Relaxed structures from a DFT study of Bi on Ge's site at the extrinsic stacking fault on (111) in Ge (Fd-3m)

They can include metastable forms, forms that only their symmetry keeps from distorting, and reference structures, such as a clean host or a free molecule. Many lattices were held, and may come from another functional. Learned potentials proposed many of the starting structures, and made any amorphous part.

A periodic cell with the fault and a point defect at one site (1 Bi and 167 Ge atoms, charge +1), relaxed in r2SCAN:
168
Lattice="12.0491 -6.9566 0 0 13.9131 0 0 0 22.9983" pbc="T T T"
Ge 10.037 -3.476 2.426
Ge 4.018 -0.002 2.435
Ge 8.035 -0.002 2.429
Ge 12.045 0.002 2.426
Ge 2.008 3.477 2.435
Ge 6.027 3.477 2.435
Ge 10.047 3.481 2.425
Ge 4.017 6.957 2.428
Ge 8.039 6.958 2.426
Ge 2.009 10.428 2.426
Ge 6.025 10.428 2.426
Ge 0 13.911 2.429
Ge 8.034 -4.638 3.245
Ge 12.043 -4.636 3.235
Ge 6.028 -1.168 3.235
Ge 10.042 -1.16 3.246
Ge 8.042 2.32 3.235
Ge 2.004 5.801 3.235
Ge 6.032 5.801 3.235
Ge 10.043 5.797 3.246
Ge 0.001 9.275 3.245
Ge 4.018 9.274 3.246
Ge 2.008 12.746 3.235
Ge 4.018 2.318 3.256
Ge 12.031 -4.633 5.688
Ge 6.029 -1.179 5.688
Ge 10.039 -1.16 5.704
Ge 4.017 2.317 5.724
Ge 8.051 2.323 5.688
Ge 1.994 5.809 5.688
Ge 6.039 5.809 5.688
Ge 10.042 5.797 5.704
Ge 0 9.274 5.702
Ge 4.016 9.272 5.704
Ge 8.033 9.274 5.702
Ge 2.004 12.733 5.688
Ge 4.018 -2.321 6.521
Ge 8.038 -2.324 6.529
Ge 1.985 1.145 6.477
Ge 6.05 1.144 6.478
Ge 10.048 1.157 6.529
Ge 0 4.637 6.521
Ge 8.034 4.637 6.521
Ge 12.045 4.633 6.529
Ge 4.017 4.665 6.477
Ge 2.007 8.121 6.529
Ge 6.027 8.121 6.529
Ge 10.036 8.113 6.529
Ge 1.819 1.049 8.938
Ge 6.215 1.048 8.938
Ge 4.016 4.857 8.937
Ge 8.054 -2.341 9.01
Ge 12.044 -2.317 9
Ge 10.07 1.151 9.01
Ge 8.037 4.639 9
Ge 12.028 4.617 9.01
Ge 2.002 8.143 9.009
Ge 6.032 8.143 9.009
Ge 10.014 8.106 9.01
Ge 4.017 11.587 9
Ge 6.041 -1.217 9.849
Ge 10.041 -1.161 9.843
Bi 4.016 2.319 9.848
Ge 8.089 2.33 9.849
Ge 10.038 5.795 9.843
Ge 0 9.274 9.847
Ge 4.016 9.275 9.843
Ge 8.032 9.273 9.848
Ge 11.992 -4.626 9.85
Ge 1.968 5.838 9.851
Ge 6.063 5.838 9.851
Ge 1.991 12.697 9.85
Ge 8.033 -4.638 12.3
Ge 12.041 -4.646 12.304
Ge 6.038 -1.162 12.304
Ge 10.047 -1.163 12.297
Ge 8.043 2.31 12.304
Ge 2.012 5.81 12.305
Ge 6.022 5.809 12.305
Ge 10.037 5.794 12.297
Ge 0.001 9.275 12.3
Ge 4.017 9.281 12.297
Ge 1.997 12.75 12.304
Ge 4.018 2.319 12.537
Ge 10.037 -3.478 13.126
Ge 8.042 -0.005 13.13
Ge 12.047 0.002 13.127
Ge 10.044 3.479 13.126
Ge 4.016 6.966 13.13
Ge 8.035 6.958 13.127
Ge 12.042 6.952 13.13
Ge 2.007 10.431 13.126
Ge 6.026 10.431 13.127
Ge 4.016 -0.05 13.161
Ge 1.966 3.502 13.161
Ge 6.067 3.502 13.162
Ge 10.039 -3.477 15.606
Ge 0 0 15.61
Ge 4.017 -0.016 15.636
Ge 8.033 -0.001 15.61
Ge 12.046 0.002 15.607
Ge 1.994 3.487 15.636
Ge 6.039 3.486 15.637
Ge 10.043 3.479 15.606
Ge 4.017 6.956 15.61
Ge 8.035 6.957 15.606
Ge 2.009 10.432 15.606
Ge 6.025 10.432 15.606
Ge 8.034 -4.638 16.426
Ge 12.04 -4.64 16.437
Ge 6.033 -1.167 16.437
Ge 10.042 -1.16 16.428
Ge 4.017 2.319 16.425
Ge 8.044 2.316 16.437
Ge 2.006 5.808 16.437
Ge 6.028 5.807 16.437
Ge 10.042 5.797 16.428
Ge 0.001 9.276 16.426
Ge 4.018 9.276 16.428
Ge 2.002 12.747 16.437
Ge 8.033 -4.638 18.883
Ge 12.046 -4.64 18.891
Ge 6.028 -1.162 18.891
Ge 10.042 -1.16 18.885
Ge 4.016 2.318 18.884
Ge 8.036 2.317 18.891
Ge 2.008 5.801 18.891
Ge 6.025 5.8 18.891
Ge 10.041 5.796 18.885
Ge 0 9.275 18.883
Ge 4.017 9.276 18.885
Ge 2.005 12.751 18.891
Ge 4.017 -2.319 19.701
Ge 8.036 -2.321 19.701
Ge 2.009 1.159 19.7
Ge 6.025 1.159 19.7
Ge 10.044 1.158 19.701
Ge 0.001 4.638 19.701
Ge 4.017 4.638 19.699
Ge 8.033 4.637 19.701
Ge 12.048 4.636 19.701
Ge 2.009 8.119 19.701
Ge 6.026 8.118 19.701
Ge 10.039 8.114 19.701
Ge 10.041 -5.798 22.156
Ge 4.017 -2.319 22.159
Ge 8.034 -2.32 22.156
Ge 2.009 1.158 22.157
Ge 6.025 1.158 22.157
Ge 10.042 1.159 22.156
Ge 0.001 4.636 22.158
Ge 4.017 4.636 22.157
Ge 8.033 4.636 22.158
Ge 2.009 8.115 22.156
Ge 6.026 8.115 22.156
Ge 0.001 11.593 22.156
Ge 6.026 -3.481 22.969
Ge 10.041 -3.478 22.969
Ge 0.001 -0.001 22.97
Ge 4.018 0.001 22.974
Ge 8.035 -0.001 22.97
Ge 2.011 3.477 22.974
Ge 6.024 3.477 22.974
Ge 10.044 3.478 22.969
Ge 0 6.957 22.969
Ge 4.018 6.956 22.97
Ge 8.035 6.957 22.969
Ge 2.009 10.433 22.969

A periodic cell with the fault and a point defect at one site (1 Bi and 167 Ge atoms, charge +1), relaxed in r2SCAN:
168
Lattice="12.0491 -6.9566 0 0 13.9131 0 0 0 22.9983" pbc="T T T"
Ge 6.023 -3.479 2.432
Ge 10.027 -3.471 2.412
Ge 4.02 -0.002 2.427
Ge 8.032 0.001 2.432
Ge 2.008 3.482 2.426
Ge 6.038 3.486 2.413
Ge 10.043 3.478 2.432
Ge -0.001 6.956 2.431
Ge 4.017 6.955 2.432
Ge 8.034 6.957 2.432
Ge 12.046 6.955 2.428
Ge 2.008 10.419 2.414
Ge 8.032 -4.637 3.246
Ge 12.035 -4.628 3.216
Ge 6.026 -1.16 3.248
Ge 10.04 -1.159 3.245
Ge 4.032 2.328 3.216
Ge 8.035 2.32 3.246
Ge 2.009 5.799 3.247
Ge 6.027 5.798 3.246
Ge 10.04 5.796 3.248
Ge 0.001 9.274 3.247
Ge 4.017 9.274 3.246
Ge 2.009 12.737 3.216
Ge 8.028 -4.636 5.704
Ge 12.009 -4.616 5.67
Ge 6.028 -1.162 5.706
Ge 10.036 -1.158 5.704
Ge 4.056 2.342 5.669
Ge 8.037 2.322 5.704
Ge 2.008 5.802 5.704
Ge 6.028 5.799 5.704
Ge 10.036 5.794 5.705
Ge -0.001 9.27 5.705
Ge 4.015 9.27 5.704
Ge 2.008 12.707 5.67
Ge 2.009 1.159 6.297
Ge 4.024 -2.325 6.528
Ge 8.034 -2.32 6.533
Ge 6.034 1.156 6.528
Ge 10.041 1.159 6.531
Ge -0.001 4.647 6.526
Ge 4.018 4.647 6.527
Ge 8.031 4.637 6.534
Ge 12.042 4.632 6.527
Ge 2.008 8.117 6.534
Ge 6.025 8.116 6.531
Ge 10.033 8.112 6.527
Ge 8.029 -2.318 9.012
Ge 12.029 -2.265 9.007
Bi 2.008 1.159 9.012
Ge 6.083 1.15 9.008
Ge 10.042 1.158 9.01
Ge 8.037 4.639 9.013
Ge 12.013 4.591 9.008
Ge 4.038 4.692 9.007
Ge 2.008 8.112 9.013
Ge 6.025 8.115 9.011
Ge 9.983 8.106 9.007
Ge 4.054 11.548 9.008
Ge 10.016 -1.142 9.848
Ge 8.063 2.329 9.848
Ge 12.043 2.286 9.849
Ge 6.048 5.816 9.849
Ge 4.021 9.243 9.848
Ge 8.003 9.285 9.849
Ge 11.857 -4.528 9.92
Ge 6.027 -1.162 9.853
Ge 4.208 2.429 9.92
Ge 2.008 5.799 9.852
Ge 10.039 5.795 9.852
Ge 2.009 12.531 9.92
Ge 8.031 -4.638 12.302
Ge 6.035 -1.165 12.305
Ge 10.04 -1.158 12.302
Ge 8.038 2.319 12.303
Ge 2.01 5.806 12.305
Ge 6.028 5.799 12.303
Ge 10.035 5.792 12.305
Ge 0 9.272 12.303
Ge 4.019 9.272 12.303
Ge 12.033 -4.627 12.355
Ge 4.037 2.329 12.355
Ge 2.011 12.732 12.355
Ge 10.02 -3.467 13.15
Ge 4.029 -0.007 13.127
Ge 8.036 0.003 13.128
Ge 12.046 -0.001 13.127
Ge 2.01 3.491 13.127
Ge 10.044 3.474 13.128
Ge 12.04 6.949 13.127
Ge 4.021 6.956 13.128
Ge 8.032 6.959 13.127
Ge 6.023 10.43 13.128
Ge 6.048 3.49 13.152
Ge 2.009 10.409 13.151
Ge 10.033 -3.475 15.623
Ge 0.001 -0.001 15.608
Ge 4.018 -0.001 15.608
Ge 8.033 0.001 15.607
Ge 2.009 3.477 15.608
Ge 6.034 3.483 15.625
Ge 10.043 3.477 15.607
Ge 0 6.954 15.606
Ge 4.018 6.954 15.607
Ge 8.034 6.957 15.606
Ge 2.009 10.423 15.624
Ge 6.023 10.433 15.607
Ge 6.027 -1.16 16.425
Ge 10.041 -1.155 16.431
Ge -0.001 2.319 16.425
Ge 4.02 2.319 16.426
Ge 8.04 2.317 16.432
Ge 12.046 2.314 16.432
Ge 2.01 5.797 16.424
Ge 6.028 5.802 16.432
Ge 10.042 5.796 16.424
Ge 4.022 9.27 16.432
Ge 8.029 9.273 16.432
Ge 2.01 12.75 16.425
Ge 2.008 -1.16 18.883
Ge 6.024 -1.16 18.88
Ge 10.04 -1.157 18.887
Ge 0 2.317 18.883
Ge 4.017 2.318 18.883
Ge 8.035 2.317 18.888
Ge 12.047 2.316 18.888
Ge 2.008 5.795 18.88
Ge 6.025 5.799 18.888
Ge 10.042 5.796 18.88
Ge 4.019 9.272 18.888
Ge 8.03 9.273 18.887
Ge 10.041 -5.798 19.696
Ge 4.017 -2.32 19.696
Ge 8.031 -2.318 19.694
Ge 2.009 1.159 19.698
Ge 6.026 1.158 19.696
Ge 10.042 1.159 19.706
Ge 0.001 4.637 19.695
Ge 4.016 4.638 19.696
Ge 8.035 4.638 19.695
Ge 2.009 8.113 19.695
Ge 6.025 8.115 19.706
Ge 0 11.594 19.696
Ge 8.028 -2.317 22.15
Ge 4.017 -2.32 22.153
Ge 2.008 1.159 22.155
Ge 6.026 1.159 22.153
Ge 10.041 1.159 22.161
Ge -0.001 4.638 22.152
Ge 4.017 4.638 22.153
Ge 8.038 4.64 22.151
Ge 2.008 8.11 22.15
Ge 6.025 8.115 22.161
Ge 10.04 8.115 22.153
Ge 0 11.593 22.153
Ge 6.024 -3.478 22.973
Ge 10.036 -3.476 22.957
Ge 0 -0.001 22.968
Ge 4.018 -0.001 22.968
Ge 8.032 0 22.972
Ge 2.008 3.479 22.967
Ge 6.03 3.481 22.958
Ge 10.042 3.479 22.972
Ge 0.001 6.955 22.972
Ge 4.016 6.955 22.972
Ge 8.034 6.957 22.972
Ge 2.009 10.429 22.959

A periodic cell with the fault and a point defect at one site (1 Bi and 167 Ge atoms, charge +1), relaxed in r2SCAN:
168
Lattice="12.0491 -6.9566 0 0 13.9131 0 0 0 22.9983" pbc="T T T"
Ge 10.021 -3.467 2.404
Ge 4.03 -0.008 2.426
Ge 8.036 0.002 2.426
Ge 12.047 -0.001 2.428
Ge 2.01 3.492 2.425
Ge 6.048 3.491 2.402
Ge 10.043 3.475 2.427
Ge 12.039 6.948 2.426
Ge 4.02 6.956 2.426
Ge 8.032 6.959 2.427
Ge 2.009 10.408 2.403
Ge 6.024 10.431 2.427
Ge 8.031 -4.638 3.248
Ge 12.033 -4.627 3.194
Ge 6.035 -1.164 3.246
Ge 10.041 -1.157 3.248
Ge 4.038 2.329 3.194
Ge 8.037 2.319 3.247
Ge 2.01 5.806 3.247
Ge 6.028 5.8 3.247
Ge 10.035 5.792 3.247
Ge 0 9.272 3.248
Ge 4.02 9.272 3.248
Ge 2.011 12.731 3.195
Ge 11.857 -4.528 5.634
Ge 4.209 2.429 5.634
Ge 2.009 12.53 5.635
Ge 6.028 -1.162 5.702
Ge 10.017 -1.142 5.707
Ge 8.063 2.328 5.706
Ge 12.043 2.287 5.707
Ge 2.009 5.8 5.703
Ge 6.048 5.817 5.706
Ge 10.038 5.794 5.704
Ge 4.022 9.244 5.707
Ge 8.004 9.285 5.707
Ge 8.03 -2.318 6.543
Ge 12.03 -2.265 6.549
Bi 2.009 1.159 6.543
Ge 6.083 1.15 6.548
Ge 10.042 1.158 6.545
Ge 8.036 4.639 6.542
Ge 12.013 4.592 6.549
Ge 4.038 4.691 6.548
Ge 2.009 8.112 6.543
Ge 6.026 8.115 6.545
Ge 9.984 8.106 6.55
Ge 4.054 11.549 6.548
Ge 4.024 -2.325 9.028
Ge 8.035 -2.32 9.022
Ge 6.033 1.156 9.028
Ge 10.04 1.158 9.024
Ge 0 4.646 9.029
Ge 4.018 4.648 9.028
Ge 8.031 4.637 9.022
Ge 12.041 4.631 9.029
Ge 2.008 8.118 9.022
Ge 6.025 8.117 9.024
Ge 10.033 8.111 9.029
Ge 2.009 1.158 9.259
Ge 6.029 -1.163 9.849
Ge 8.028 -4.636 9.851
Ge 12.008 -4.616 9.885
Ge 10.037 -1.158 9.85
Ge 4.056 2.342 9.884
Ge 8.036 2.321 9.85
Ge 12.048 2.312 9.851
Ge 2.008 5.802 9.851
Ge 6.028 5.8 9.85
Ge 10.035 5.793 9.851
Ge 4.015 9.27 9.85
Ge 2.007 12.706 9.884
Ge 8.033 -4.637 12.305
Ge 12.036 -4.629 12.333
Ge 6.027 -1.16 12.303
Ge 10.041 -1.159 12.304
Ge 4.032 2.328 12.332
Ge 8.034 2.32 12.304
Ge 2.009 5.8 12.305
Ge 6.027 5.798 12.304
Ge 10.04 5.796 12.305
Ge 0.001 9.274 12.304
Ge 4.017 9.275 12.304
Ge 2.009 12.737 12.333
Ge 10.028 -3.471 13.14
Ge 4.02 -0.002 13.125
Ge 8.034 0.001 13.122
Ge 12.048 -0.001 13.123
Ge 2.008 3.482 13.125
Ge 6.038 3.486 13.14
Ge 10.042 3.476 13.123
Ge 4.018 6.957 13.123
Ge 8.032 6.958 13.123
Ge 12.045 6.954 13.126
Ge 2.008 10.419 13.14
Ge 6.024 10.434 13.123
Ge 6.024 -3.479 15.602
Ge 10.036 -3.476 15.615
Ge -0.001 -0.001 15.604
Ge 4.017 -0.001 15.603
Ge 8.033 0 15.601
Ge 2.008 3.479 15.603
Ge 6.029 3.48 15.614
Ge 10.041 3.478 15.602
Ge -0.001 6.957 15.602
Ge 4.017 6.956 15.602
Ge 8.032 6.957 15.602
Ge 2.008 10.429 15.614
Ge 2.009 -1.16 16.421
Ge 6.025 -1.159 16.418
Ge 10.041 -1.156 16.425
Ge 0 2.319 16.422
Ge 4.017 2.319 16.421
Ge 8.036 2.317 16.424
Ge 12.047 2.318 16.425
Ge 2.009 5.798 16.419
Ge 6.025 5.8 16.425
Ge 10.041 5.797 16.419
Ge 4.02 9.274 16.425
Ge 8.03 9.274 16.425
Ge 2.008 -1.16 18.878
Ge 6.024 -1.16 18.873
Ge 10.041 -1.157 18.881
Ge 0 2.319 18.879
Ge 4.016 2.318 18.878
Ge 8.034 2.318 18.88
Ge 12.047 2.318 18.881
Ge 2.008 5.796 18.874
Ge 6.025 5.799 18.88
Ge 10.042 5.797 18.874
Ge 4.019 9.274 18.88
Ge 8.031 9.274 18.881
Ge 10.042 -5.798 19.691
Ge 4.018 -2.318 19.69
Ge 8.031 -2.317 19.687
Ge 2.009 1.159 19.693
Ge 6.025 1.158 19.69
Ge 10.041 1.16 19.698
Ge 0.002 4.638 19.691
Ge 4.016 4.638 19.69
Ge 8.036 4.639 19.687
Ge 2.009 8.113 19.687
Ge 6.025 8.116 19.698
Ge 0 11.595 19.691
Ge 10.04 -5.797 22.148
Ge 8.027 -2.315 22.142
Ge 6.027 1.159 22.147
Ge 0 4.638 22.148
Ge 4.018 4.639 22.147
Ge 8.041 4.642 22.142
Ge 2.009 8.107 22.142
Ge 0 11.592 22.148
Ge 4.017 11.592 22.148
Ge 2.009 1.159 22.151
Ge 10.042 1.159 22.154
Ge 6.026 8.115 22.154
Ge 10.034 -3.474 22.95
Ge 6.035 3.483 22.948
Ge 2.009 10.424 22.949
Ge 6.025 -3.478 22.967
Ge 0.001 -0.001 22.965
Ge 4.019 -0.001 22.963
Ge 8.033 0 22.967
Ge 2.01 3.479 22.964
Ge 10.043 3.478 22.967
Ge 0.001 6.955 22.968
Ge 4.018 6.955 22.967
Ge 8.035 6.957 22.968

A periodic cell with the fault and a point defect at one site (1 Bi and 167 Ge atoms, charge +1), relaxed in r2SCAN:
168
Lattice="12.0491 -6.9566 0 0 13.9131 0 0 0 22.9983" pbc="T T T"
Ge 10.038 -3.477 2.426
Ge 4.017 -0.05 2.39
Ge 8.041 -0.005 2.425
Ge 12.046 0.001 2.426
Ge 1.965 3.503 2.39
Ge 6.068 3.503 2.39
Ge 10.045 3.48 2.426
Ge 4.017 6.966 2.426
Ge 8.037 6.957 2.426
Ge 12.041 6.952 2.426
Ge 2.009 10.431 2.426
Ge 6.025 10.431 2.427
Ge 4.018 2.319 3.006
Ge 8.034 -4.638 3.248
Ge 12.04 -4.646 3.245
Ge 6.038 -1.163 3.245
Ge 8.043 2.311 3.245
Ge 2.012 5.81 3.245
Ge 6.023 5.81 3.245
Ge 0.001 9.275 3.248
Ge 1.997 12.75 3.245
Ge 10.046 -1.162 3.254
Ge 10.038 5.794 3.255
Ge 4.017 9.281 3.255
Ge 8.032 -4.638 5.706
Ge 11.993 -4.626 5.704
Ge 6.041 -1.216 5.704
Ge 10.043 -1.161 5.712
Bi 4.019 2.318 5.702
Ge 8.09 2.331 5.704
Ge 1.969 5.839 5.704
Ge 6.063 5.84 5.704
Ge 10.039 5.796 5.712
Ge -0.001 9.276 5.706
Ge 4.016 9.276 5.712
Ge 1.99 12.699 5.704
Ge 8.054 -2.338 6.547
Ge 10.069 1.151 6.547
Ge 12.029 4.618 6.547
Ge 2.001 8.144 6.547
Ge 6.032 8.144 6.546
Ge 10.014 8.109 6.547
Ge 12.046 -2.317 6.555
Ge 6.215 1.049 6.617
Ge 1.821 1.051 6.618
Ge 8.037 4.64 6.554
Ge 4.017 4.856 6.617
Ge 4.016 11.589 6.554
Ge 4.016 -2.319 9.033
Ge 8.038 -2.323 9.027
Ge 10.047 1.157 9.027
Ge 0.001 4.637 9.033
Ge 8.033 4.638 9.033
Ge 12.045 4.633 9.027
Ge 2.006 8.122 9.027
Ge 6.027 8.123 9.027
Ge 10.035 8.114 9.028
Ge 1.985 1.145 9.079
Ge 6.048 1.146 9.079
Ge 4.017 4.665 9.078
Ge 4.016 2.319 9.832
Ge 8.032 -4.638 9.854
Ge 12.03 -4.632 9.866
Ge 6.028 -1.179 9.866
Ge 10.04 -1.16 9.85
Ge 8.051 2.325 9.865
Ge 1.993 5.81 9.866
Ge 6.038 5.81 9.866
Ge 10.04 5.797 9.851
Ge -0.001 9.275 9.854
Ge 4.016 9.275 9.85
Ge 2.003 12.734 9.866
Ge 8.034 -4.637 12.306
Ge 12.043 -4.635 12.315
Ge 6.027 -1.166 12.314
Ge 10.042 -1.159 12.304
Ge 4.018 2.319 12.295
Ge 8.041 2.322 12.314
Ge 2.004 5.803 12.315
Ge 6.032 5.803 12.315
Ge 10.043 5.798 12.304
Ge 0.001 9.276 12.306
Ge 4.018 9.275 12.304
Ge 2.008 12.746 12.315
Ge 10.036 -3.475 13.129
Ge 0 0 13.123
Ge 4.017 -0.001 13.119
Ge 8.034 -0.001 13.123
Ge 12.044 0.003 13.129
Ge 2.007 3.479 13.119
Ge 6.026 3.479 13.119
Ge 10.046 3.481 13.129
Ge 4.017 6.957 13.123
Ge 8.039 6.96 13.129
Ge 2.009 10.428 13.129
Ge 6.025 10.429 13.129
Ge 10.039 -3.477 15.605
Ge 0.001 0 15.6
Ge 4.017 0.001 15.599
Ge 8.032 0 15.6
Ge 12.047 0.001 15.606
Ge 2.01 3.477 15.599
Ge 6.024 3.478 15.599
Ge 10.043 3.48 15.605
Ge 4.017 6.956 15.6
Ge 8.036 6.957 15.606
Ge 2.009 10.432 15.605
Ge 6.024 10.432 15.605
Ge 8.034 -4.637 16.424
Ge 2.009 -1.16 16.417
Ge 6.026 -1.16 16.417
Ge 10.039 -1.157 16.42
Ge 0.001 2.32 16.417
Ge 4.018 2.319 16.419
Ge 8.035 2.319 16.417
Ge 2.009 5.797 16.417
Ge 6.026 5.798 16.417
Ge 10.045 5.799 16.42
Ge 0.001 9.276 16.424
Ge 4.017 9.272 16.42
Ge 8.033 -4.638 18.879
Ge 2.008 -1.161 18.873
Ge 6.025 -1.161 18.873
Ge 10.036 -1.157 18.874
Ge 0 2.319 18.873
Ge 4.017 2.319 18.876
Ge 8.034 2.319 18.873
Ge 2.008 5.797 18.873
Ge 6.026 5.797 18.873
Ge 10.046 5.8 18.874
Ge 0 9.275 18.879
Ge 4.017 9.269 18.874
Ge 10.043 -5.796 19.692
Ge 8.032 -2.319 19.691
Ge 12.045 -2.316 19.679
Ge 2.008 1.159 19.687
Ge 6.027 1.159 19.687
Ge 10.041 1.16 19.692
Ge 4.017 4.639 19.687
Ge 8.039 4.641 19.679
Ge 2.008 8.115 19.692
Ge 6.026 8.115 19.692
Ge 0.002 11.595 19.692
Ge 4.017 11.588 19.679
Ge 10.042 -5.796 22.149
Ge 8.032 -2.32 22.149
Ge 12.036 -2.311 22.132
Ge 2.005 1.157 22.144
Ge 6.028 1.157 22.144
Ge 10.041 1.161 22.149
Ge 4.017 4.642 22.145
Ge 8.046 4.645 22.132
Ge 2.007 8.115 22.149
Ge 6.026 8.115 22.15
Ge 0.002 11.593 22.15
Ge 4.017 11.579 22.132
Ge 4.017 -0.017 22.935
Ge 1.995 3.487 22.935
Ge 6.04 3.487 22.935
Ge 6.026 -3.48 22.966
Ge 10.04 -3.477 22.965
Ge 8.035 -0.001 22.965
Ge 10.043 3.479 22.965
Ge -0.001 6.958 22.966
Ge 4.017 6.959 22.965
Ge 8.035 6.957 22.965
Ge 2.009 10.433 22.965
Ge -0.001 13.912 22.966

A periodic cell with the fault and a point defect at one site (1 Bi and 167 Ge atoms, charge +1), relaxed in r2SCAN:
168
Lattice="12.0491 -6.9566 0 0 13.9131 0 0 0 22.9983" pbc="T T T"
Ge 6.027 -3.48 2.433
Ge 10.003 -3.437 2.427
Bi 0.001 0 2.434
Ge 4.073 0.01 2.428
Ge 8.035 -0.001 2.43
Ge 10.024 3.422 2.427
Ge 2.048 3.521 2.426
Ge 6.023 3.476 2.432
Ge 0.001 6.958 2.432
Ge 4.018 6.956 2.43
Ge 7.977 6.967 2.428
Ge 2.027 10.38 2.428
Ge 8.029 -4.636 3.27
Ge 2.2 -1.269 3.339
Ge 6.055 -1.169 3.264
Ge 10.038 -1.131 3.264
Ge 4.022 2.32 3.27
Ge 8.012 2.299 3.265
Ge 0.002 2.539 3.339
Ge 9.852 5.687 3.339
Ge 2.016 5.826 3.264
Ge 5.998 5.786 3.264
Ge 0.002 9.269 3.271
Ge 4.04 9.256 3.264
Ge 6.027 -1.16 5.723
Ge 10.039 -1.158 5.722
Ge 4.024 2.322 5.726
Ge 8.031 2.315 5.723
Ge 2.009 5.799 5.723
Ge 6.021 5.796 5.723
Ge 0 9.265 5.727
Ge 4.017 9.272 5.723
Ge 8.025 9.278 5.726
Ge 0 2.339 5.778
Ge 10.023 5.785 5.778
Ge 2.028 12.741 5.777
Ge 8.034 -2.316 6.549
Ge 6.027 1.156 6.549
Ge 10.037 1.158 6.549
Ge 4.015 4.641 6.549
Ge 2.013 8.115 6.549
Ge 6.023 8.112 6.549
Ge 10.03 -5.792 6.551
Ge 4.04 -2.332 6.573
Ge 2.02 1.165 6.55
Ge 8.011 4.624 6.572
Ge 0 4.663 6.572
Ge 0.001 11.58 6.551
Ge 10.04 -5.798 9.032
Ge 4.025 -2.325 9.046
Ge 8.034 -2.32 9.027
Ge 2.009 1.159 9.031
Ge 6.024 1.157 9.028
Ge 10.04 1.16 9.028
Ge 0 4.646 9.045
Ge 4.014 4.637 9.027
Ge 8.024 4.632 9.045
Ge 2.008 8.117 9.028
Ge 6.025 8.114 9.028
Ge 0 11.592 9.032
Ge -0.001 2.32 9.847
Ge 4.017 2.319 9.847
Ge 12.048 2.316 9.847
Ge 10.038 5.794 9.847
Ge 8.03 9.275 9.847
Ge 2.01 12.751 9.846
Ge 6.029 -1.159 9.851
Ge 10.036 -1.157 9.851
Ge 8.03 2.312 9.851
Ge 2.011 5.8 9.851
Ge 6.018 5.798 9.851
Ge 4.016 9.269 9.852
Ge 8.033 -4.637 12.3
Ge 2.009 -1.159 12.299
Ge 6.028 -1.157 12.302
Ge 10.039 -1.158 12.301
Ge 0.001 2.319 12.299
Ge 4.018 2.32 12.299
Ge 8.034 2.316 12.301
Ge 2.012 5.799 12.301
Ge 6.023 5.799 12.301
Ge 10.042 5.798 12.3
Ge 0.001 9.275 12.3
Ge 4.016 9.273 12.302
Ge 6.022 -3.477 13.113
Ge 10.041 -3.478 13.115
Ge 0 0 13.118
Ge 4.017 0 13.115
Ge 8.033 0 13.123
Ge 2.009 3.479 13.115
Ge 6.027 3.479 13.113
Ge 10.04 3.478 13.116
Ge 0 6.954 13.113
Ge 4.017 6.957 13.123
Ge 8.032 6.956 13.115
Ge 2.008 10.434 13.116
Ge 6.021 -3.476 15.589
Ge 10.04 -3.477 15.593
Ge 0 0 15.596
Ge 4.018 0.001 15.593
Ge 8.033 0 15.6
Ge 2.01 3.48 15.593
Ge 6.029 3.481 15.59
Ge 10.041 3.478 15.594
Ge 0.001 6.952 15.589
Ge 4.017 6.957 15.6
Ge 8.032 6.957 15.593
Ge 2.009 10.434 15.594
Ge 8.028 -4.634 16.402
Ge 2.011 -1.159 16.411
Ge 6.025 -1.159 16.414
Ge 10.042 -1.159 16.414
Ge 0.001 2.322 16.411
Ge 4.022 2.323 16.402
Ge 8.034 2.32 16.414
Ge 2.009 5.798 16.414
Ge 6.026 5.798 16.414
Ge 10.041 5.797 16.411
Ge 0.001 9.27 16.403
Ge 4.017 9.277 16.415
Ge 8.021 -4.63 18.854
Ge 2.013 -1.162 18.868
Ge 6.026 -1.159 18.871
Ge 10.041 -1.16 18.871
Ge 0.001 2.323 18.867
Ge 4.03 2.326 18.854
Ge 8.035 2.318 18.871
Ge 2.01 5.797 18.871
Ge 6.025 5.798 18.871
Ge 10.039 5.795 18.868
Ge 0.001 9.261 18.854
Ge 4.017 9.274 18.871
Ge 10.028 -5.788 19.657
Ge 4.021 -2.32 19.687
Ge 8.034 -2.318 19.686
Ge 2.024 1.168 19.657
Ge 6.027 1.16 19.686
Ge 10.042 1.159 19.686
Ge 0.002 4.641 19.686
Ge 4.019 4.639 19.686
Ge 8.032 4.637 19.686
Ge 2.01 8.116 19.687
Ge 6.026 8.116 19.687
Ge 0.002 11.578 19.657
Ge 10.002 -5.774 22.11
Ge 4.027 -2.324 22.145
Ge 8.032 -2.317 22.145
Ge 2.051 1.183 22.111
Ge 6.028 1.161 22.145
Ge 10.041 1.156 22.145
Ge 0.001 4.647 22.144
Ge 4.02 4.64 22.145
Ge 8.026 4.633 22.144
Ge 2.01 8.113 22.146
Ge 6.023 8.116 22.146
Ge 0.002 11.546 22.11
Ge 0.002 -0.001 22.737
Ge 6.033 -3.482 22.973
Ge 10.046 -3.467 22.965
Ge 4.027 -0.009 22.966
Ge 8.034 0 22.969
Ge 2.007 3.49 22.965
Ge 6.021 3.476 22.972
Ge 10.031 3.476 22.965
Ge 8.027 6.948 22.966
Ge 0.002 6.963 22.972
Ge 4.018 6.957 22.97
Ge 2.023 10.433 22.966
